Relaxed structures from a DFT study of these cases:
- a single Mo adatom on Ag(111)
- a 2-atom Mo cluster on Ag(111)
- a 3-atom Mo cluster on Ag(111)
- a 4-atom Mo cluster on Ag(111)
- a 5-atom Mo cluster on Ag(111)
- a 6-atom Mo cluster on Ag(111)

They can include metastable forms and reference structures, such as a clean host or a free molecule. Learned potentials proposed many of the starting structures, and made any amorphous part.

A slab (Ag64Mo, net moment 5.1 μB), relaxed in r2SCAN+rVV10 with the first 32 atoms held:
65
Lattice="11.5315 0 0 5.7657 9.9866 0 0 0 25.6" pbc="T T F"
Ag 1.441 0.832 2
Ag 4.324 0.832 2
Ag 7.207 0.832 2
Ag 10.09 0.832 2
Ag 2.883 3.329 2
Ag 5.766 3.329 2
Ag 8.649 3.329 2
Ag 11.532 3.329 2
Ag 4.324 5.826 2
Ag 7.207 5.826 2
Ag 10.09 5.826 2
Ag 12.973 5.826 2
Ag 5.766 8.322 2
Ag 8.649 8.322 2
Ag 11.532 8.322 2
Ag 14.414 8.322 2
Ag 2.883 1.664 4.354
Ag 5.766 1.664 4.354
Ag 8.649 1.664 4.354
Ag 11.532 1.664 4.354
Ag 4.324 4.161 4.354
Ag 7.207 4.161 4.354
Ag 10.09 4.161 4.354
Ag 12.973 4.161 4.354
Ag 5.766 6.658 4.354
Ag 8.649 6.658 4.354
Ag 11.532 6.658 4.354
Ag 14.414 6.658 4.354
Ag 7.207 9.154 4.354
Ag 10.09 9.154 4.354
Ag 12.973 9.154 4.354
Ag 15.856 9.154 4.354
Ag 2.886 0.001 6.665
Ag 5.772 0.002 6.664
Ag 8.654 0.002 6.676
Ag 11.531 0.004 6.677
Ag 1.448 2.496 6.659
Ag 4.329 2.501 6.664
Ag 7.21 2.498 6.664
Ag 10.091 2.497 6.658
Ag 5.77 4.997 6.676
Ag 8.649 4.993 6.657
Ag 11.534 4.995 6.656
Ag 14.411 4.997 6.678
Ag 4.326 7.491 6.668
Ag 7.21 7.487 6.677
Ag 10.093 7.495 6.659
Ag 12.974 7.485 6.678
Ag 1.45 0.825 9.004
Ag 4.329 0.835 8.999
Ag 7.206 0.83 9.004
Ag 10.091 0.844 9.031
Ag 2.895 3.327 9.005
Ag 5.763 3.329 9.004
Ag 8.625 3.315 8.987
Ag 11.568 3.305 8.971
Ag 4.323 5.828 9.006
Ag 7.218 5.82 9.031
Ag 12.957 5.816 9.037
Ag 10.088 5.869 8.971
Ag 5.764 8.321 9.005
Ag 8.647 8.333 9.004
Ag 11.537 8.333 9.005
Ag 14.416 8.319 9.006
Mo 10.129 4.184 11.235

A slab (Ag64Mo, net moment 5.1 μB), relaxed in r2SCAN+rVV10 with the first 32 atoms held:
65
Lattice="11.5315 0 0 5.7657 9.9866 0 0 0 25.6" pbc="T T F"
Ag 1.441 0.832 2
Ag 4.324 0.832 2
Ag 7.207 0.832 2
Ag 10.09 0.832 2
Ag 2.883 3.329 2
Ag 5.766 3.329 2
Ag 8.649 3.329 2
Ag 11.532 3.329 2
Ag 4.324 5.826 2
Ag 7.207 5.826 2
Ag 10.09 5.826 2
Ag 12.973 5.826 2
Ag 5.766 8.322 2
Ag 8.649 8.322 2
Ag 11.532 8.322 2
Ag 14.414 8.322 2
Ag 2.883 1.664 4.354
Ag 5.766 1.664 4.354
Ag 8.649 1.664 4.354
Ag 11.532 1.664 4.354
Ag 4.324 4.161 4.354
Ag 7.207 4.161 4.354
Ag 10.09 4.161 4.354
Ag 12.973 4.161 4.354
Ag 5.766 6.658 4.354
Ag 8.649 6.658 4.354
Ag 11.532 6.658 4.354
Ag 14.414 6.658 4.354
Ag 7.207 9.154 4.354
Ag 10.09 9.154 4.354
Ag 12.973 9.154 4.354
Ag 15.856 9.154 4.354
Ag 2.882 0.001 6.671
Ag 5.76 0 6.672
Ag 4.321 2.491 6.683
Ag 7.203 2.495 6.675
Ag 10.087 2.496 6.677
Ag 12.971 2.495 6.675
Ag 5.766 4.993 6.683
Ag 8.642 4.992 6.672
Ag 11.531 4.992 6.672
Ag 14.408 4.993 6.683
Ag 7.202 7.484 6.671
Ag 10.087 7.488 6.657
Ag 12.97 7.484 6.672
Ag 15.852 7.486 6.675
Ag 5.763 9.984 6.678
Ag 14.41 9.984 6.677
Ag 1.434 0.837 9.015
Ag 4.32 0.818 9.044
Ag 7.207 0.836 9.014
Ag 10.086 0.83 9.015
Ag 2.88 3.327 9.016
Ag 5.761 3.327 9.016
Ag 8.641 3.32 9.014
Ag 11.532 3.32 9.015
Ag 4.321 5.822 9.016
Ag 7.214 5.829 9.044
Ag 10.087 5.787 8.988
Ag 12.96 5.828 9.043
Ag 5.754 8.32 9.014
Ag 8.612 8.339 8.986
Ag 11.558 8.337 8.99
Ag 14.418 8.319 9.014
Mo 10.077 7.487 11.251

A slab (Ag64Mo, net moment 5.1 μB), relaxed in RPBE with the first 32 atoms held:
65
Lattice="11.9102 0 0 5.9551 10.3145 0 0 0 26.4407" pbc="T T F"
Ag 1.488 0.859 2.066
Ag 4.466 0.859 2.066
Ag 7.444 0.859 2.066
Ag 10.421 0.859 2.066
Ag 2.978 3.438 2.066
Ag 5.955 3.438 2.066
Ag 8.933 3.438 2.066
Ag 11.911 3.438 2.066
Ag 4.466 6.017 2.066
Ag 7.444 6.017 2.066
Ag 10.421 6.017 2.066
Ag 13.399 6.017 2.066
Ag 5.955 8.595 2.066
Ag 8.933 8.595 2.066
Ag 11.911 8.595 2.066
Ag 14.887 8.595 2.066
Ag 2.978 1.719 4.497
Ag 5.955 1.719 4.497
Ag 8.933 1.719 4.497
Ag 11.911 1.719 4.497
Ag 4.466 4.298 4.497
Ag 7.444 4.298 4.497
Ag 10.421 4.298 4.497
Ag 13.399 4.298 4.497
Ag 5.955 6.877 4.497
Ag 8.933 6.877 4.497
Ag 11.911 6.877 4.497
Ag 14.887 6.877 4.497
Ag 7.444 9.455 4.497
Ag 10.421 9.455 4.497
Ag 13.399 9.455 4.497
Ag 16.377 9.455 4.497
Ag 2.977 -0.001 6.88
Ag 5.957 -0.001 6.88
Ag 8.937 0.003 6.896
Ag 11.906 0.003 6.896
Ag 4.467 2.58 6.88
Ag 7.448 2.581 6.884
Ag 10.421 2.58 6.878
Ag 13.396 2.58 6.883
Ag 5.96 5.16 6.896
Ag 8.934 5.156 6.878
Ag 11.909 5.156 6.878
Ag 14.883 5.16 6.896
Ag 4.466 7.736 6.885
Ag 7.444 7.73 6.896
Ag 10.422 7.732 6.883
Ag 13.399 7.73 6.896
Ag 1.496 0.852 9.298
Ag 4.467 0.86 9.294
Ag 7.437 0.852 9.298
Ag 10.422 0.876 9.333
Ag 2.988 3.436 9.298
Ag 5.946 3.436 9.298
Ag 8.9 3.419 9.293
Ag 11.944 3.418 9.291
Ag 4.466 6.019 9.302
Ag 7.458 6.008 9.334
Ag 13.383 6.008 9.335
Ag 10.421 6.056 9.291
Ag 5.952 8.594 9.302
Ag 8.93 8.605 9.298
Ag 11.913 8.605 9.298
Ag 14.89 8.594 9.302
Mo 10.424 4.3 11.564

A slab (Ag64Mo, net moment 4.9 μB), relaxed in PBEsol with the first 32 atoms held:
65
Lattice="11.467 0 0 5.7335 9.9307 0 0 0 25.4569" pbc="T T F"
Ag 1.433 0.827 1.989
Ag 4.3 0.827 1.989
Ag 7.167 0.827 1.989
Ag 10.034 0.827 1.989
Ag 2.867 3.31 1.989
Ag 5.734 3.31 1.989
Ag 8.601 3.31 1.989
Ag 11.467 3.31 1.989
Ag 4.3 5.793 1.989
Ag 7.167 5.793 1.989
Ag 10.034 5.793 1.989
Ag 12.901 5.793 1.989
Ag 5.734 8.275 1.989
Ag 8.601 8.275 1.989
Ag 11.467 8.275 1.989
Ag 14.333 8.275 1.989
Ag 2.867 1.655 4.33
Ag 5.734 1.655 4.33
Ag 8.601 1.655 4.33
Ag 11.467 1.655 4.33
Ag 4.3 4.138 4.33
Ag 7.167 4.138 4.33
Ag 10.034 4.138 4.33
Ag 12.901 4.138 4.33
Ag 5.734 6.621 4.33
Ag 8.601 6.621 4.33
Ag 11.467 6.621 4.33
Ag 14.333 6.621 4.33
Ag 7.167 9.103 4.33
Ag 10.034 9.103 4.33
Ag 12.9 9.103 4.33
Ag 15.767 9.103 4.33
Ag 2.866 -0.001 6.633
Ag 5.737 0 6.634
Ag 8.605 0.002 6.647
Ag 11.464 0.003 6.647
Ag 1.437 2.481 6.628
Ag 4.302 2.485 6.633
Ag 7.167 2.482 6.631
Ag 10.034 2.482 6.628
Ag 5.738 4.968 6.647
Ag 8.6 4.965 6.628
Ag 11.468 4.966 6.627
Ag 14.329 4.968 6.648
Ag 4.301 7.448 6.639
Ag 7.168 7.443 6.647
Ag 12.9 7.442 6.649
Ag 10.034 7.452 6.628
Ag 8.568 3.291 8.941
Ag 11.506 3.285 8.932
Ag 10.032 5.839 8.931
Ag 1.441 0.82 8.956
Ag 4.302 0.828 8.951
Ag 7.163 0.822 8.957
Ag 10.034 0.842 8.991
Ag 2.877 3.308 8.957
Ag 5.727 3.309 8.957
Ag 4.299 5.795 8.96
Ag 7.18 5.786 8.991
Ag 12.884 5.783 8.995
Ag 5.731 8.274 8.96
Ag 8.597 8.286 8.957
Ag 11.471 8.286 8.957
Ag 14.335 8.273 8.96
Mo 10.054 4.15 11.086

A slab (Ag64Mo2), relaxed in r2SCAN+rVV10 with the first 32 atoms held:
66
Lattice="11.5315 0 0 5.7657 9.9866 0 0 0 25.6" pbc="T T F"
Ag 1.441 0.832 2
Ag 4.324 0.832 2
Ag 7.207 0.832 2
Ag 10.09 0.832 2
Ag 2.883 3.329 2
Ag 5.766 3.329 2
Ag 8.649 3.329 2
Ag 11.532 3.329 2
Ag 4.324 5.826 2
Ag 7.207 5.826 2
Ag 10.09 5.826 2
Ag 12.973 5.826 2
Ag 5.766 8.322 2
Ag 8.649 8.322 2
Ag 11.532 8.322 2
Ag 14.414 8.322 2
Ag 2.883 1.664 4.354
Ag 5.766 1.664 4.354
Ag 8.649 1.664 4.354
Ag 11.532 1.664 4.354
Ag 4.324 4.161 4.354
Ag 7.207 4.161 4.354
Ag 10.09 4.161 4.354
Ag 12.973 4.161 4.354
Ag 5.766 6.658 4.354
Ag 8.649 6.658 4.354
Ag 11.532 6.658 4.354
Ag 14.414 6.658 4.354
Ag 7.207 9.154 4.354
Ag 10.09 9.154 4.354
Ag 12.973 9.154 4.354
Ag 15.856 9.154 4.354
Ag 5.754 4.984 6.647
Ag 2.889 0.004 6.669
Ag 5.772 0.012 6.662
Ag 8.653 0.002 6.675
Ag 4.321 2.488 6.674
Ag 7.215 2.509 6.676
Ag 10.09 2.5 6.679
Ag 12.97 2.5 6.662
Ag 8.661 5.002 6.67
Ag 11.528 5.004 6.682
Ag 14.406 4.994 6.671
Ag 4.339 7.488 6.677
Ag 7.215 7.492 6.661
Ag 10.094 7.491 6.668
Ag 12.989 7.49 6.66
Ag 5.771 9.98 6.683
Ag 7.142 5.781 8.949
Ag 4.342 0.814 9.042
Ag 10.101 0.837 9.01
Ag 1.435 0.859 9.004
Ag 7.237 0.856 9.004
Ag 2.881 3.326 9.002
Ag 5.748 3.307 9.002
Ag 11.542 3.324 9.005
Ag 8.649 3.35 9.031
Ag 4.301 5.814 9.003
Ag 10.118 5.798 9.036
Ag 12.971 5.841 9.03
Ag 5.787 8.303 9.044
Ag 14.454 8.331 9.003
Ag 8.622 8.385 8.979
Ag 11.613 8.361 8.957
Mo 8.447 6.655 11.241
Mo 10.195 7.671 11.248

A slab (Ag64Mo2), relaxed in r2SCAN+rVV10 with the first 32 atoms held:
66
Lattice="11.5315 0 0 5.7657 9.9866 0 0 0 25.6" pbc="T T F"
Ag 1.441 0.832 2
Ag 4.324 0.832 2
Ag 7.207 0.832 2
Ag 10.09 0.832 2
Ag 2.883 3.329 2
Ag 5.766 3.329 2
Ag 8.649 3.329 2
Ag 11.532 3.329 2
Ag 4.324 5.826 2
Ag 7.207 5.826 2
Ag 10.09 5.826 2
Ag 12.973 5.826 2
Ag 5.766 8.322 2
Ag 8.649 8.322 2
Ag 11.532 8.322 2
Ag 14.414 8.322 2
Ag 2.883 1.664 4.354
Ag 5.766 1.664 4.354
Ag 8.649 1.664 4.354
Ag 11.532 1.664 4.354
Ag 4.324 4.161 4.354
Ag 7.207 4.161 4.354
Ag 10.09 4.161 4.354
Ag 12.973 4.161 4.354
Ag 5.766 6.658 4.354
Ag 8.649 6.658 4.354
Ag 11.532 6.658 4.354
Ag 14.414 6.658 4.354
Ag 7.207 9.154 4.354
Ag 10.09 9.154 4.354
Ag 12.973 9.154 4.354
Ag 15.856 9.154 4.354
Ag 5.752 4.985 6.649
Ag 5.772 0.012 6.662
Ag 8.652 0.002 6.677
Ag 1.44 2.495 6.665
Ag 4.32 2.488 6.675
Ag 7.212 2.509 6.678
Ag 10.088 2.501 6.684
Ag 8.657 5 6.668
Ag 11.532 4.999 6.677
Ag 14.405 4.993 6.675
Ag 4.338 7.488 6.678
Ag 7.217 7.493 6.668
Ag 10.093 7.491 6.669
Ag 12.986 7.489 6.663
Ag 5.768 9.982 6.684
Ag 8.654 9.983 6.678
Ag 1.438 0.849 9.009
Ag 4.338 0.819 9.038
Ag 10.099 0.837 9.014
Ag 7.234 0.858 9.007
Ag 2.879 3.327 9.006
Ag 5.745 3.31 9.006
Ag 11.545 3.316 9.009
Ag 8.645 3.352 9.04
Ag 4.298 5.817 9.006
Ag 7.137 5.785 8.953
Ag 10.124 5.783 9.009
Ag 12.968 5.845 9.039
Ag 5.784 8.307 9.04
Ag 14.45 8.333 9.007
Ag 8.63 8.371 9.011
Ag 11.608 8.367 8.96
Mo 8.5 6.567 11.245
Mo 10.25 7.577 11.253

A slab (Ag64Mo2), relaxed in RPBE with the first 32 atoms held:
66
Lattice="11.9102 0 0 5.9551 10.3145 0 0 0 26.4407" pbc="T T F"
Ag 1.488 0.859 2.066
Ag 4.466 0.859 2.066
Ag 7.444 0.859 2.066
Ag 10.421 0.859 2.066
Ag 2.978 3.438 2.066
Ag 5.955 3.438 2.066
Ag 8.933 3.438 2.066
Ag 11.911 3.438 2.066
Ag 4.466 6.017 2.066
Ag 7.444 6.017 2.066
Ag 10.421 6.017 2.066
Ag 13.399 6.017 2.066
Ag 5.955 8.595 2.066
Ag 8.933 8.595 2.066
Ag 11.911 8.595 2.066
Ag 14.887 8.595 2.066
Ag 2.978 1.719 4.497
Ag 5.955 1.719 4.497
Ag 8.933 1.719 4.497
Ag 11.911 1.719 4.497
Ag 4.466 4.298 4.497
Ag 7.444 4.298 4.497
Ag 10.421 4.298 4.497
Ag 13.399 4.298 4.497
Ag 5.955 6.877 4.497
Ag 8.933 6.877 4.497
Ag 11.911 6.877 4.497
Ag 14.887 6.877 4.497
Ag 7.444 9.455 4.497
Ag 10.421 9.455 4.497
Ag 13.399 9.455 4.497
Ag 16.377 9.455 4.497
Ag 5.959 0.006 6.878
Ag 8.934 0.001 6.886
Ag 1.487 2.577 6.872
Ag 4.46 2.567 6.884
Ag 7.447 2.59 6.888
Ag 10.417 2.581 6.894
Ag 5.946 5.152 6.866
Ag 8.942 5.166 6.888
Ag 11.902 5.166 6.897
Ag 14.875 5.157 6.884
Ag 4.478 7.733 6.888
Ag 7.456 7.739 6.887
Ag 10.42 7.735 6.888
Ag 13.406 7.736 6.879
Ag 5.955 10.309 6.894
Ag 8.937 10.303 6.897
Ag 4.479 0.844 9.327
Ag 1.48 0.882 9.291
Ag 7.469 0.883 9.286
Ag 10.427 0.863 9.299
Ag 2.973 3.436 9.291
Ag 5.932 3.419 9.286
Ag 11.925 3.419 9.291
Ag 8.926 3.46 9.327
Ag 4.438 6.006 9.286
Ag 7.378 5.979 9.259
Ag 10.459 5.963 9.329
Ag 13.392 6.036 9.327
Ag 5.971 8.578 9.327
Ag 11.977 8.634 9.265
Ag 14.921 8.605 9.286
Ag 8.905 8.655 9.328
Mo 8.813 6.809 11.576
Mo 10.542 7.807 11.583

A slab (Ag64Mo2), relaxed in PBEsol with the first 32 atoms held:
66
Lattice="11.467 0 0 5.7335 9.9307 0 0 0 25.4569" pbc="T T F"
Ag 1.433 0.827 1.989
Ag 4.3 0.827 1.989
Ag 7.167 0.827 1.989
Ag 10.034 0.827 1.989
Ag 2.867 3.31 1.989
Ag 5.734 3.31 1.989
Ag 8.601 3.31 1.989
Ag 11.467 3.31 1.989
Ag 4.3 5.793 1.989
Ag 7.167 5.793 1.989
Ag 10.034 5.793 1.989
Ag 12.901 5.793 1.989
Ag 5.734 8.275 1.989
Ag 8.601 8.275 1.989
Ag 11.467 8.275 1.989
Ag 14.333 8.275 1.989
Ag 2.867 1.655 4.33
Ag 5.734 1.655 4.33
Ag 8.601 1.655 4.33
Ag 11.467 1.655 4.33
Ag 4.3 4.138 4.33
Ag 7.167 4.138 4.33
Ag 10.034 4.138 4.33
Ag 12.901 4.138 4.33
Ag 5.734 6.621 4.33
Ag 8.601 6.621 4.33
Ag 11.467 6.621 4.33
Ag 14.333 6.621 4.33
Ag 7.167 9.103 4.33
Ag 10.034 9.103 4.33
Ag 12.9 9.103 4.33
Ag 15.767 9.103 4.33
Ag 5.737 0.009 6.626
Ag 8.602 0.001 6.639
Ag 1.431 2.481 6.626
Ag 4.295 2.473 6.636
Ag 7.17 2.494 6.64
Ag 10.03 2.487 6.646
Ag 5.719 4.957 6.611
Ag 8.608 4.971 6.632
Ag 11.466 4.97 6.64
Ag 14.324 4.966 6.636
Ag 4.312 7.445 6.64
Ag 10.033 7.448 6.638
Ag 12.91 7.446 6.626
Ag 7.176 7.451 6.632
Ag 5.735 9.925 6.647
Ag 8.604 9.927 6.64
Ag 7.194 0.853 8.949
Ag 2.865 3.309 8.947
Ag 5.713 3.291 8.947
Ag 4.274 5.784 8.947
Ag 7.097 5.752 8.902
Ag 11.544 8.32 8.912
Ag 14.37 8.286 8.949
Ag 1.427 0.85 8.952
Ag 4.315 0.816 8.982
Ag 10.041 0.831 8.957
Ag 8.595 3.331 8.984
Ag 11.483 3.293 8.951
Ag 10.075 5.739 8.965
Ag 12.898 5.811 8.982
Ag 5.75 8.26 8.984
Ag 8.575 8.338 8.965
Mo 8.473 6.546 11.136
Mo 10.169 7.525 11.144

A slab (Ag64Mo3), relaxed in r2SCAN+rVV10 with the first 32 atoms held:
67
Lattice="11.5315 0 0 5.7657 9.9866 0 0 0 25.6" pbc="T T F"
Ag 1.441 0.832 2
Ag 4.324 0.832 2
Ag 7.207 0.832 2
Ag 10.09 0.832 2
Ag 2.883 3.329 2
Ag 5.766 3.329 2
Ag 8.649 3.329 2
Ag 11.532 3.329 2
Ag 4.324 5.826 2
Ag 7.207 5.826 2
Ag 10.09 5.826 2
Ag 12.973 5.826 2
Ag 5.766 8.322 2
Ag 8.649 8.322 2
Ag 11.532 8.322 2
Ag 14.414 8.322 2
Ag 2.883 1.664 4.354
Ag 5.766 1.664 4.354
Ag 8.649 1.664 4.354
Ag 11.532 1.664 4.354
Ag 4.324 4.161 4.354
Ag 7.207 4.161 4.354
Ag 10.09 4.161 4.354
Ag 12.973 4.161 4.354
Ag 5.766 6.658 4.354
Ag 8.649 6.658 4.354
Ag 11.532 6.658 4.354
Ag 14.414 6.658 4.354
Ag 7.207 9.154 4.354
Ag 10.09 9.154 4.354
Ag 12.973 9.154 4.354
Ag 15.856 9.154 4.354
Ag 5.728 4.973 6.626
Ag 8.685 4.971 6.627
Ag 7.21 7.533 6.626
Ag 2.902 0.026 6.661
Ag 8.646 0.005 6.689
Ag 1.442 2.497 6.682
Ag 4.341 2.517 6.711
Ag 7.183 2.511 6.701
Ag 10.105 2.469 6.661
Ag 11.506 4.997 6.71
Ag 14.382 4.996 6.661
Ag 4.35 7.505 6.701
Ag 10.092 7.461 6.702
Ag 12.979 7.491 6.69
Ag 5.776 9.963 6.71
Ag 11.53 9.981 6.689
Ag 7.206 5.824 8.728
Ag 1.449 0.833 9.028
Ag 7.207 0.837 9.031
Ag 10.118 0.781 9.019
Ag 4.354 0.881 9.021
Ag 8.701 3.248 8.971
Ag 2.878 3.334 9.028
Ag 11.528 3.322 9.028
Ag 4.229 5.819 8.969
Ag 12.915 5.827 9.021
Ag 11.528 8.319 9.032
Ag 14.419 8.32 9.032
Ag 8.691 8.407 8.97
Ag 5.793 3.385 9.242
Ag 10.027 5.822 9.241
Ag 5.801 8.27 9.242
Mo 7.839 4.697 11.188
Mo 5.905 5.846 11.19
Mo 7.866 6.946 11.189

A slab (Ag64Mo3), relaxed in RPBE with the first 32 atoms held:
67
Lattice="11.9102 0 0 5.9551 10.3145 0 0 0 26.4407" pbc="T T F"
Ag 1.488 0.859 2.066
Ag 4.466 0.859 2.066
Ag 7.444 0.859 2.066
Ag 10.421 0.859 2.066
Ag 2.978 3.438 2.066
Ag 5.955 3.438 2.066
Ag 8.933 3.438 2.066
Ag 11.911 3.438 2.066
Ag 4.466 6.017 2.066
Ag 7.444 6.017 2.066
Ag 10.421 6.017 2.066
Ag 13.399 6.017 2.066
Ag 5.955 8.595 2.066
Ag 8.933 8.595 2.066
Ag 11.911 8.595 2.066
Ag 14.887 8.595 2.066
Ag 2.978 1.719 4.497
Ag 5.955 1.719 4.497
Ag 8.933 1.719 4.497
Ag 11.911 1.719 4.497
Ag 4.466 4.298 4.497
Ag 7.444 4.298 4.497
Ag 10.421 4.298 4.497
Ag 13.399 4.298 4.497
Ag 5.955 6.877 4.497
Ag 8.933 6.877 4.497
Ag 11.911 6.877 4.497
Ag 14.887 6.877 4.497
Ag 7.444 9.455 4.497
Ag 10.421 9.455 4.497
Ag 13.399 9.455 4.497
Ag 16.377 9.455 4.497
Ag 5.916 5.138 6.835
Ag 8.969 5.133 6.835
Ag 7.447 7.779 6.836
Ag 2.996 0.023 6.877
Ag 8.929 0.004 6.9
Ag 1.489 2.578 6.893
Ag 4.486 2.601 6.924
Ag 7.42 2.595 6.918
Ag 10.432 2.551 6.877
Ag 11.881 5.162 6.924
Ag 14.858 5.162 6.877
Ag 4.493 7.749 6.918
Ag 10.42 7.707 6.918
Ag 13.404 7.737 6.9
Ag 5.965 10.287 6.924
Ag 11.909 10.31 6.9
Ag 7.444 6.016 9.008
Ag 10.45 0.807 9.303
Ag 1.496 0.859 9.314
Ag 4.498 0.911 9.303
Ag 7.445 0.866 9.315
Ag 2.974 3.444 9.314
Ag 8.985 3.363 9.276
Ag 11.906 3.432 9.314
Ag 4.374 6.009 9.275
Ag 13.339 6.018 9.303
Ag 11.904 8.593 9.316
Ag 14.894 8.591 9.316
Ag 8.972 8.679 9.276
Ag 5.991 3.508 9.573
Ag 10.343 6.013 9.572
Ag 5.997 8.529 9.573
Mo 8.086 4.873 11.527
Mo 6.132 6.03 11.526
Mo 8.112 7.144 11.525

A slab (Ag64Mo3), relaxed in PBEsol with the first 32 atoms held:
67
Lattice="11.467 0 0 5.7335 9.9307 0 0 0 25.4569" pbc="T T F"
Ag 1.433 0.827 1.989
Ag 4.3 0.827 1.989
Ag 7.167 0.827 1.989
Ag 10.034 0.827 1.989
Ag 2.867 3.31 1.989
Ag 5.734 3.31 1.989
Ag 8.601 3.31 1.989
Ag 11.467 3.31 1.989
Ag 4.3 5.793 1.989
Ag 7.167 5.793 1.989
Ag 10.034 5.793 1.989
Ag 12.901 5.793 1.989
Ag 5.734 8.275 1.989
Ag 8.601 8.275 1.989
Ag 11.467 8.275 1.989
Ag 14.333 8.275 1.989
Ag 2.867 1.655 4.33
Ag 5.734 1.655 4.33
Ag 8.601 1.655 4.33
Ag 11.467 1.655 4.33
Ag 4.3 4.138 4.33
Ag 7.167 4.138 4.33
Ag 10.034 4.138 4.33
Ag 12.901 4.138 4.33
Ag 5.734 6.621 4.33
Ag 8.601 6.621 4.33
Ag 11.467 6.621 4.33
Ag 14.333 6.621 4.33
Ag 7.167 9.103 4.33
Ag 10.034 9.103 4.33
Ag 12.9 9.103 4.33
Ag 15.767 9.103 4.33
Ag 2.885 0.027 6.622
Ag 1.433 2.483 6.643
Ag 10.048 2.453 6.622
Ag 5.695 4.946 6.589
Ag 8.636 4.942 6.589
Ag 14.301 4.967 6.622
Ag 7.17 7.491 6.589
Ag 8.597 0.004 6.65
Ag 4.315 2.502 6.67
Ag 7.142 2.496 6.663
Ag 11.442 4.968 6.67
Ag 10.034 7.419 6.663
Ag 12.906 7.449 6.651
Ag 4.325 7.463 6.663
Ag 5.743 9.908 6.671
Ag 11.465 9.926 6.65
Ag 7.167 5.792 8.68
Ag 8.655 3.227 8.915
Ag 4.201 5.787 8.915
Ag 8.645 8.364 8.915
Ag 1.44 0.829 8.969
Ag 7.167 0.83 8.973
Ag 10.062 0.776 8.963
Ag 4.331 0.877 8.963
Ag 2.861 3.315 8.969
Ag 11.465 3.303 8.969
Ag 12.842 5.794 8.963
Ag 11.465 8.274 8.973
Ag 14.337 8.274 8.973
Ag 5.761 3.367 9.184
Ag 9.97 5.788 9.184
Ag 5.769 8.223 9.185
Mo 7.804 4.66 11.105
Mo 5.867 5.808 11.106
Mo 7.829 6.912 11.105

A slab (Ag64Mo4, net moment 0.3 μB), relaxed in r2SCAN+rVV10 with the first 32 atoms held:
68
Lattice="11.5315 0 0 5.7657 9.9866 0 0 0 25.6" pbc="T T F"
Ag 1.441 0.832 2
Ag 4.324 0.832 2
Ag 7.207 0.832 2
Ag 10.09 0.832 2
Ag 2.883 3.329 2
Ag 5.766 3.329 2
Ag 8.649 3.329 2
Ag 11.532 3.329 2
Ag 4.324 5.826 2
Ag 7.207 5.826 2
Ag 10.09 5.826 2
Ag 12.973 5.826 2
Ag 5.766 8.322 2
Ag 8.649 8.322 2
Ag 11.532 8.322 2
Ag 14.414 8.322 2
Ag 2.883 1.664 4.354
Ag 5.766 1.664 4.354
Ag 8.649 1.664 4.354
Ag 11.532 1.664 4.354
Ag 4.324 4.161 4.354
Ag 7.207 4.161 4.354
Ag 10.09 4.161 4.354
Ag 12.973 4.161 4.354
Ag 5.766 6.658 4.354
Ag 8.649 6.658 4.354
Ag 11.532 6.658 4.354
Ag 14.414 6.658 4.354
Ag 7.207 9.154 4.354
Ag 10.09 9.154 4.354
Ag 12.973 9.154 4.354
Ag 15.856 9.154 4.354
Ag 8.647 0.024 6.644
Ag 4.345 7.476 6.643
Ag 2.864 0.005 6.699
Ag 1.436 2.477 6.699
Ag 4.326 2.497 6.684
Ag 7.211 2.505 6.67
Ag 10.098 2.51 6.671
Ag 5.776 4.992 6.669
Ag 8.668 5.004 6.681
Ag 11.555 5.001 6.694
Ag 14.41 4.991 6.688
Ag 7.223 7.489 6.671
Ag 10.11 7.506 6.695
Ag 12.963 7.484 6.657
Ag 11.528 9.984 6.689
Ag 17.284 9.978 6.697
Ag 14.444 8.338 8.842
Ag 4.291 0.83 9.02
Ag 7.168 0.878 9.022
Ag 10.059 0.925 9.016
Ag 2.864 3.301 9.019
Ag 5.752 3.321 9.011
Ag 8.639 3.356 9.024
Ag 11.545 3.354 9.027
Ag 4.345 5.768 9.02
Ag 7.226 5.804 9.024
Ag 10.12 5.843 9.036
Ag 5.832 8.249 9.014
Ag 8.678 8.321 9.028
Ag 1.373 0.793 9.107
Ag 13.003 5.836 9.106
Ag 11.557 8.343 9.109
Mo 15.583 7.426 11.304
Mo 16.497 9.524 11.348
Mo 14.222 9.776 11.304
Mo 13.316 7.682 11.353

A slab (Ag64Mo4, net moment 0.4 μB), relaxed in r2SCAN+rVV10 with the first 32 atoms held:
68
Lattice="11.5315 0 0 5.7657 9.9866 0 0 0 25.6" pbc="T T F"
Ag 1.441 0.832 2
Ag 4.324 0.832 2
Ag 7.207 0.832 2
Ag 10.09 0.832 2
Ag 2.883 3.329 2
Ag 5.766 3.329 2
Ag 8.649 3.329 2
Ag 11.532 3.329 2
Ag 4.324 5.826 2
Ag 7.207 5.826 2
Ag 10.09 5.826 2
Ag 12.973 5.826 2
Ag 5.766 8.322 2
Ag 8.649 8.322 2
Ag 11.532 8.322 2
Ag 14.414 8.322 2
Ag 2.883 1.664 4.354
Ag 5.766 1.664 4.354
Ag 8.649 1.664 4.354
Ag 11.532 1.664 4.354
Ag 4.324 4.161 4.354
Ag 7.207 4.161 4.354
Ag 10.09 4.161 4.354
Ag 12.973 4.161 4.354
Ag 5.766 6.658 4.354
Ag 8.649 6.658 4.354
Ag 11.532 6.658 4.354
Ag 14.414 6.658 4.354
Ag 7.207 9.154 4.354
Ag 10.09 9.154 4.354
Ag 12.973 9.154 4.354
Ag 15.856 9.154 4.354
Ag 5.771 0.016 6.65
Ag 13.004 7.473 6.647
Ag 0.002 0.003 6.697
Ag 8.649 0.004 6.673
Ag 1.44 2.494 6.697
Ag 4.322 2.479 6.698
Ag 7.197 2.511 6.668
Ag 10.083 2.501 6.681
Ag 2.885 4.985 6.686
Ag 5.741 5.008 6.69
Ag 8.632 4.996 6.668
Ag 11.528 4.991 6.673
Ag 4.333 7.493 6.687
Ag 7.223 7.501 6.699
Ag 10.079 7.479 6.65
Ag 8.665 9.977 6.711
Ag 11.557 8.31 8.838
Ag 1.469 0.817 9.045
Ag 7.222 0.896 9.014
Ag 10.102 0.854 9.034
Ag 2.893 3.307 9.033
Ag 8.629 3.341 9.015
Ag 11.519 3.308 9.034
Ag 5.746 3.361 9.02
Ag 12.949 5.74 9.015
Ag 7.17 5.829 9.021
Ag 10.043 5.782 9.014
Ag 5.792 8.326 9.033
Ag 14.48 8.386 9.016
Ag 4.355 0.831 9.112
Ag 4.263 5.862 9.102
Ag 8.668 8.298 9.116
Mo 11.337 6.868 11.294
Mo 10.432 8.965 11.342
Mo 12.704 9.217 11.295
Mo 13.614 7.118 11.351
